Relaxed crystal structures

CuNbO3F (P-1), relaxed in r2SCANh:
{"group": "P-1", "cell": {"a": 3.766, "b": 6.607, "c": 6.582, "alpha": 67.03, "beta": 86.97, "gamma": 81.39}, "sites": [["Cu", "2i", 0.2121, 0.354, 0.192], ["Nb", "2i", 0.2338, 0.1635, 0.7803], ["O", "2i", 0.1753, 0.3945, 0.8878], ["O", "2i", 0.2194, 0.305, 0.4911], ["O", "2i", 0.2522, 0.9191, 0.1454], ["F", "2i", 0.3323, 0.8487, 0.7599]]}

Zn2Mn2Nb2O9 (P-3c1), relaxed in r2SCAN:
{"group": "P-3c1", "cell": {"a": 5.221, "c": 14.338}, "sites": [["Zn", "4d", "1/3", "2/3", 0.2054], ["Mn", "4d", "1/3", "2/3", 0.4865], ["Nb", "4c", 0, 0, 0.1412], ["O", "6f", 0.287, 0, 0.25], ["O", "12g", 0.024, 0.3389, 0.5857]]}

Zn2Mn2Nb2O9 (P-3c1), relaxed in r2SCAN:
{"group": "P-3c1", "cell": {"a": 5.244, "c": 14.097}, "sites": [["Mn", "4d", "1/3", "2/3", 0.1959], ["Zn", "4d", "1/3", "2/3", 0.4816], ["Nb", "4c", 0, 0, 0.1403], ["O", "6f", 0.2808, 0, 0.25], ["O", "12g", 0.0203, 0.3388, 0.5836]]}
